Relaxed structures from a DFT study of atomic N adsorbed on Mo(110) precovered with 7.1 NH per nm²

They can include metastable forms and reference structures, such as a clean host or a free molecule. Learned potentials proposed many of the starting structures, and made any amorphous part.

A slab (H8Mo64N9), relaxed in rev-vdW-DF2 with the first 32 atoms held:
81
Lattice="10.9074 0 0 -3.6358 10.2836 0 0 0 22.5" pbc="T T F"
Mo 0 0 6
Mo 2.727 0 6
Mo 5.454 0 6
Mo 8.181 0 6
Mo -0.909 2.571 6
Mo 1.818 2.571 6
Mo 4.545 2.571 6
Mo 7.272 2.571 6
Mo -1.818 5.142 6
Mo 0.909 5.142 6
Mo 3.636 5.142 6
Mo 6.363 5.142 6
Mo -2.727 7.713 6
Mo 0 7.713 6
Mo 2.727 7.713 6
Mo 5.454 7.713 6
Mo 0.909 1.285 8.226
Mo 3.636 1.285 8.226
Mo 6.363 1.285 8.226
Mo 9.089 1.285 8.226
Mo 0 3.856 8.226
Mo 2.727 3.856 8.226
Mo 5.454 3.856 8.226
Mo 8.181 3.856 8.226
Mo -0.909 6.427 8.226
Mo 1.818 6.427 8.226
Mo 4.545 6.427 8.226
Mo 7.272 6.427 8.226
Mo -1.818 8.998 8.226
Mo 0.909 8.998 8.226
Mo 3.636 8.998 8.226
Mo 6.363 8.998 8.226
Mo 10.876 0.031 10.405
Mo -0.886 2.553 10.374
Mo 0.889 5.143 10.445
Mo 2.708 7.713 10.378
Mo 4.574 10.268 10.43
Mo 2.695 0.018 10.496
Mo 5.466 0 10.457
Mo 1.847 2.585 10.464
Mo 4.546 2.581 10.511
Mo 7.28 2.566 10.479
Mo 3.629 5.136 10.473
Mo 9.073 5.137 10.456
Mo 6.345 5.159 10.506
Mo -0.045 7.731 10.488
Mo 5.445 7.707 10.479
Mo 8.155 7.734 10.509
Mo 9.3 1.284 12.632
Mo 8.291 3.769 12.606
Mo -0.066 3.929 12.606
Mo 1.786 6.525 12.61
Mo 3.384 8.881 12.607
Mo 6.559 1.205 12.656
Mo 3.836 1.349 12.722
Mo 1.156 1.578 12.715
Mo 7.234 6.295 12.728
Mo 4.395 6.359 12.745
Mo -0.947 6.454 12.71
Mo 0.807 8.997 12.662
Mo -2.023 9.104 12.668
Mo 5.506 3.811 12.805
Mo 2.688 4.024 12.819
Mo 6.087 8.782 12.764
N 0.049 0.011 13.202
N 4.445 10.261 13.769
N 0.927 5.177 13.905
N -0.669 8.169 13.896
N 5.314 2.09 14.005
N 2.523 2.292 14.024
N 7.062 4.635 13.978
N 5.866 7.198 14.01
N 4.168 4.778 14.07
H 4.472 10.26 14.797
H 0.894 5.217 14.93
H -0.624 8.137 14.921
H 5.259 2.102 15.03
H 2.519 2.318 15.049
H 7.039 4.665 15.002
H 5.774 7.147 15.031
H 4.18 4.798 15.098

A slab (H8Mo64N9), relaxed in rev-vdW-DF2 with the first 32 atoms held:
81
Lattice="10.9074 0 0 -3.6358 10.2836 0 0 0 22.5" pbc="T T F"
Mo 0 0 6
Mo 2.727 0 6
Mo 5.454 0 6
Mo 8.181 0 6
Mo -0.909 2.571 6
Mo 1.818 2.571 6
Mo 4.545 2.571 6
Mo 7.272 2.571 6
Mo -1.818 5.142 6
Mo 0.909 5.142 6
Mo 3.636 5.142 6
Mo 6.363 5.142 6
Mo -2.727 7.713 6
Mo 0 7.713 6
Mo 2.727 7.713 6
Mo 5.454 7.713 6
Mo 0.909 1.285 8.226
Mo 3.636 1.285 8.226
Mo 6.363 1.285 8.226
Mo 9.089 1.285 8.226
Mo 0 3.856 8.226
Mo 2.727 3.856 8.226
Mo 5.454 3.856 8.226
Mo 8.181 3.856 8.226
Mo -0.909 6.427 8.226
Mo 1.818 6.427 8.226
Mo 4.545 6.427 8.226
Mo 7.272 6.427 8.226
Mo -1.818 8.998 8.226
Mo 0.909 8.998 8.226
Mo 3.636 8.998 8.226
Mo 6.363 8.998 8.226
Mo -0.005 0.02 10.42
Mo 7.308 2.571 10.425
Mo 10.001 2.56 10.431
Mo -1.801 5.128 10.444
Mo 3.634 5.135 10.441
Mo -0.027 7.699 10.426
Mo 2.731 7.719 10.438
Mo 1.842 10.257 10.395
Mo 1.84 2.553 10.485
Mo 4.573 2.573 10.511
Mo 0.914 5.131 10.458
Mo 6.369 5.15 10.478
Mo 5.406 7.734 10.461
Mo 8.177 7.714 10.51
Mo -0.895 10.281 10.529
Mo 4.536 10.273 10.502
Mo 9.309 1.253 12.532
Mo 3.885 1.192 12.632
Mo 0.057 3.835 12.616
Mo 1.78 6.353 12.587
Mo 7.234 6.434 12.58
Mo 0.773 8.786 12.647
Mo 6.578 1.424 12.693
Mo 5.539 3.9 12.653
Mo -2.053 9.061 12.702
Mo 3.382 9.059 12.676
Mo 1.22 1.56 12.829
Mo 2.902 3.874 12.825
Mo 8.289 3.877 12.752
Mo -0.959 6.392 12.772
Mo 4.393 6.358 12.786
Mo 6.07 8.739 12.783
N -3.629 10.279 13.138
N 5.418 0.002 13.784
N 0.531 5.383 13.92
N 6.845 2.986 14.014
N 8.45 5.556 13.988
N -0.728 8.151 13.951
N 2.727 2.161 14.063
N 4.32 4.753 14.113
N 4.632 8.031 14.054
H 5.386 0.013 14.812
H 0.593 5.309 14.941
H 6.838 3.051 15.039
H 8.374 5.604 15.011
H -0.759 8.174 14.978
H 2.783 2.166 15.088
H 4.415 4.66 15.131
H 4.671 8.025 15.079

A slab (H8Mo64N9), relaxed in rev-vdW-DF2 with the first 32 atoms held:
81
Lattice="10.9074 0 0 -3.6358 10.2836 0 0 0 22.5" pbc="T T F"
Mo 0 0 6
Mo 2.727 0 6
Mo 5.454 0 6
Mo 8.181 0 6
Mo -0.909 2.571 6
Mo 1.818 2.571 6
Mo 4.545 2.571 6
Mo 7.272 2.571 6
Mo -1.818 5.142 6
Mo 0.909 5.142 6
Mo 3.636 5.142 6
Mo 6.363 5.142 6
Mo -2.727 7.713 6
Mo 0 7.713 6
Mo 2.727 7.713 6
Mo 5.454 7.713 6
Mo 0.909 1.285 8.226
Mo 3.636 1.285 8.226
Mo 6.363 1.285 8.226
Mo 9.089 1.285 8.226
Mo 0 3.856 8.226
Mo 2.727 3.856 8.226
Mo 5.454 3.856 8.226
Mo 8.181 3.856 8.226
Mo -0.909 6.427 8.226
Mo 1.818 6.427 8.226
Mo 4.545 6.427 8.226
Mo 7.272 6.427 8.226
Mo -1.818 8.998 8.226
Mo 0.909 8.998 8.226
Mo 3.636 8.998 8.226
Mo 6.363 8.998 8.226
Mo 5.436 0.005 10.436
Mo 1.819 2.581 10.441
Mo 4.554 2.553 10.392
Mo 7.248 2.586 10.437
Mo 3.633 5.128 10.446
Mo 8.171 7.729 10.409
Mo 0.019 0.014 10.453
Mo 2.736 0.008 10.47
Mo 8.173 0.006 10.504
Mo 9.97 2.597 10.49
Mo 6.356 5.13 10.464
Mo 0.883 5.16 10.531
Mo 9.071 5.157 10.46
Mo -0.008 7.727 10.462
Mo 2.72 7.717 10.495
Mo 5.46 7.694 10.469
Mo 3.582 1.342 12.642
Mo 9.04 1.356 12.62
Mo 2.787 3.783 12.614
Mo 5.34 3.815 12.636
Mo 7.337 6.56 12.618
Mo -1.86 8.966 12.634
Mo 3.625 8.997 12.621
Mo 0.833 1.299 12.701
Mo 6.286 1.3 12.703
Mo 0.045 3.874 12.717
Mo 1.856 6.356 12.721
Mo 4.581 6.412 12.713
Mo -0.994 6.517 12.716
Mo 8.109 3.949 12.778
Mo 0.878 8.999 12.79
Mo 6.358 9.075 12.764
N 10.443 0.379 13.832
N 6.373 5.171 13.83
N 7.726 2.231 13.944
N 1.532 4.688 13.939
N 4.923 8.052 13.931
N -0.668 10.088 13.896
N -1.308 4.806 13.965
N 0.528 7.32 13.972
N 2.366 9.924 13.962
H 6.347 5.196 14.857
H -0.797 10.137 14.914
H 7.755 2.18 14.969
H 1.446 4.746 14.959
H -1.305 4.89 14.989
H 0.439 7.3 14.996
H 4.996 8.042 14.955
H 2.38 9.94 14.989

A slab (H8Mo64N9), relaxed in rev-vdW-DF2 with the first 32 atoms held:
81
Lattice="10.9074 0 0 -3.6358 10.2836 0 0 0 22.5" pbc="T T F"
Mo 0 0 6
Mo 2.727 0 6
Mo 5.454 0 6
Mo 8.181 0 6
Mo -0.909 2.571 6
Mo 1.818 2.571 6
Mo 4.545 2.571 6
Mo 7.272 2.571 6
Mo -1.818 5.142 6
Mo 0.909 5.142 6
Mo 3.636 5.142 6
Mo 6.363 5.142 6
Mo -2.727 7.713 6
Mo 0 7.713 6
Mo 2.727 7.713 6
Mo 5.454 7.713 6
Mo 0.909 1.285 8.226
Mo 3.636 1.285 8.226
Mo 6.363 1.285 8.226
Mo 9.089 1.285 8.226
Mo 0 3.856 8.226
Mo 2.727 3.856 8.226
Mo 5.454 3.856 8.226
Mo 8.181 3.856 8.226
Mo -0.909 6.427 8.226
Mo 1.818 6.427 8.226
Mo 4.545 6.427 8.226
Mo 7.272 6.427 8.226
Mo -1.818 8.998 8.226
Mo 0.909 8.998 8.226
Mo 3.636 8.998 8.226
Mo 6.363 8.998 8.226
Mo 2.689 0.027 10.419
Mo 1.821 2.551 10.384
Mo 3.641 5.172 10.419
Mo 5.454 7.732 10.387
Mo 7.276 10.256 10.401
Mo 5.412 0.015 10.476
Mo 8.177 0.002 10.451
Mo 4.519 2.573 10.505
Mo 7.242 2.579 10.52
Mo 9.996 2.566 10.496
Mo 0.908 5.137 10.455
Mo 6.371 5.14 10.48
Mo -1.82 5.158 10.518
Mo -2.711 7.721 10.492
Mo -0.005 7.735 10.486
Mo 2.709 7.733 10.484
Mo 9.135 1.214 12.639
Mo 0.105 3.782 12.645
Mo 2.685 4.002 12.593
Mo 4.528 6.509 12.583
Mo 6.249 8.975 12.636
Mo 0.787 9.102 12.608
Mo 0.901 1.196 12.678
Mo 3.631 1.381 12.721
Mo 6.447 1.361 12.718
Mo -0.901 6.283 12.733
Mo 7.128 6.431 12.719
Mo 1.768 6.479 12.722
Mo -1.837 8.93 12.726
Mo 3.584 9.004 12.663
Mo 8.227 3.815 12.818
Mo 5.387 4.003 12.799
N -3.568 10.12 13.771
N 1.966 2.523 13.854
N 3.822 5.12 13.939
N -2.245 7.308 13.927
N 2.127 8.159 13.914
N 7.922 2.103 14.008
N 5.059 2.228 13.959
N -1.153 4.653 14.009
N 6.878 4.799 14.034
H 1.946 2.539 14.88
H -2.377 7.336 14.945
H 2.204 8.139 14.937
H 7.907 2.078 15.034
H 5.045 2.296 14.984
H -1.184 4.701 15.033
H 3.796 5.15 14.965
H 6.865 4.859 15.06

A slab (H8Mo64N9), relaxed in rev-vdW-DF2 with the first 32 atoms held:
81
Lattice="10.9074 0 0 -3.6358 10.2836 0 0 0 22.5" pbc="T T F"
Mo 0 0 6
Mo 2.727 0 6
Mo 5.454 0 6
Mo 8.181 0 6
Mo -0.909 2.571 6
Mo 1.818 2.571 6
Mo 4.545 2.571 6
Mo 7.272 2.571 6
Mo -1.818 5.142 6
Mo 0.909 5.142 6
Mo 3.636 5.142 6
Mo 6.363 5.142 6
Mo -2.727 7.713 6
Mo 0 7.713 6
Mo 2.727 7.713 6
Mo 5.454 7.713 6
Mo 0.909 1.285 8.226
Mo 3.636 1.285 8.226
Mo 6.363 1.285 8.226
Mo 9.089 1.285 8.226
Mo 0 3.856 8.226
Mo 2.727 3.856 8.226
Mo 5.454 3.856 8.226
Mo 8.181 3.856 8.226
Mo -0.909 6.427 8.226
Mo 1.818 6.427 8.226
Mo 4.545 6.427 8.226
Mo 7.272 6.427 8.226
Mo -1.818 8.998 8.226
Mo 0.909 8.998 8.226
Mo 3.636 8.998 8.226
Mo 6.363 8.998 8.226
Mo 8.196 0.013 10.426
Mo 10.879 0.044 10.428
Mo -0.884 2.551 10.373
Mo 0.883 5.128 10.422
Mo 2.719 7.705 10.409
Mo 1.859 10.281 10.444
Mo 2.735 0.009 10.502
Mo 1.819 2.585 10.465
Mo 4.53 2.589 10.47
Mo 7.287 2.56 10.461
Mo 3.624 5.144 10.469
Mo 6.349 5.143 10.517
Mo 9.082 5.131 10.452
Mo -0.022 7.726 10.496
Mo 5.439 7.705 10.496
Mo 8.15 7.732 10.499
Mo 9.183 1.24 12.608
Mo 3.793 1.26 12.609
Mo 6.381 1.256 12.628
Mo 8.323 3.733 12.601
Mo -0.025 3.973 12.615
Mo 1.77 6.411 12.643
Mo -2.006 9.116 12.639
Mo 5.576 3.828 12.733
Mo 7.274 6.291 12.724
Mo -0.948 6.521 12.719
Mo 3.468 8.935 12.654
Mo 0.797 9.001 12.704
Mo 1.108 1.639 12.751
Mo 2.853 3.95 12.78
Mo 4.399 6.367 12.841
Mo 6.152 8.686 12.761
N -0.005 0.024 13.036
N 7.794 0.238 13.855
N -0.695 8.224 13.927
N 2.604 2.226 13.994
N 7.091 4.603 13.95
N 0.431 5.482 13.96
N 2.94 7.456 14.011
N 4.267 4.679 14.086
N 5.959 7.163 14.063
H 7.847 0.224 14.879
H 2.675 2.247 15.017
H 7.013 4.661 14.971
H 0.504 5.451 14.982
H 2.884 7.46 15.038
H -0.668 8.205 14.953
H 4.311 4.626 15.112
H 5.932 7.152 15.088

A slab (H8Mo64N8), relaxed in rev-vdW-DF2 with the first 32 atoms held:
80
Lattice="10.9074 0 0 -3.6358 10.2836 0 0 0 22.5" pbc="T T F"
Mo 0 0 6
Mo 2.727 0 6
Mo 5.454 0 6
Mo 8.181 0 6
Mo -0.909 2.571 6
Mo 1.818 2.571 6
Mo 4.545 2.571 6
Mo 7.272 2.571 6
Mo -1.818 5.142 6
Mo 0.909 5.142 6
Mo 3.636 5.142 6
Mo 6.363 5.142 6
Mo -2.727 7.713 6
Mo 0 7.713 6
Mo 2.727 7.713 6
Mo 5.454 7.713 6
Mo 0.909 1.285 8.226
Mo 3.636 1.285 8.226
Mo 6.363 1.285 8.226
Mo 9.089 1.285 8.226
Mo 0 3.856 8.226
Mo 2.727 3.856 8.226
Mo 5.454 3.856 8.226
Mo 8.181 3.856 8.226
Mo -0.909 6.427 8.226
Mo 1.818 6.427 8.226
Mo 4.545 6.427 8.226
Mo 7.272 6.427 8.226
Mo -1.818 8.998 8.226
Mo 0.909 8.998 8.226
Mo 3.636 8.998 8.226
Mo 6.363 8.998 8.226
Mo 10.881 0.019 10.398
Mo -0.897 2.56 10.371
Mo 2.726 7.729 10.392
Mo 4.573 10.282 10.43
Mo 2.703 0.001 10.467
Mo 5.464 0.006 10.457
Mo 1.809 2.557 10.482
Mo 4.52 2.58 10.519
Mo 7.259 2.579 10.482
Mo 0.891 5.136 10.456
Mo 3.629 5.141 10.476
Mo 9.083 5.134 10.454
Mo 6.341 5.171 10.508
Mo -0.016 7.72 10.486
Mo 5.46 7.736 10.49
Mo 8.173 7.73 10.484
Mo 9.187 1.34 12.616
Mo 8.256 3.802 12.608
Mo -0.096 3.869 12.629
Mo 1.824 6.535 12.601
Mo 3.455 8.936 12.633
Mo -1.95 9.062 12.598
Mo 6.474 1.217 12.652
Mo 0.942 1.33 12.662
Mo 3.745 1.353 12.708
Mo 7.252 6.326 12.717
Mo -0.915 6.435 12.717
Mo 4.41 6.429 12.725
Mo 0.849 9.008 12.671
Mo 6.294 8.98 12.718
Mo 5.472 3.829 12.808
Mo 2.64 4.004 12.788
N 4.608 10.208 13.811
N 2.309 2.225 13.938
N 0.917 5.177 13.872
N 5.913 7.348 13.935
N -0.605 8.146 13.906
N 5.214 2.103 13.996
N 7.018 4.678 13.976
N 4.122 4.807 14.035
H 4.59 10.227 14.838
H 0.893 5.215 14.897
H -0.553 8.118 14.93
H 5.174 2.096 15.022
H 2.28 2.263 14.963
H 7.01 4.712 15.001
H 5.82 7.329 14.957
H 4.108 4.845 15.062
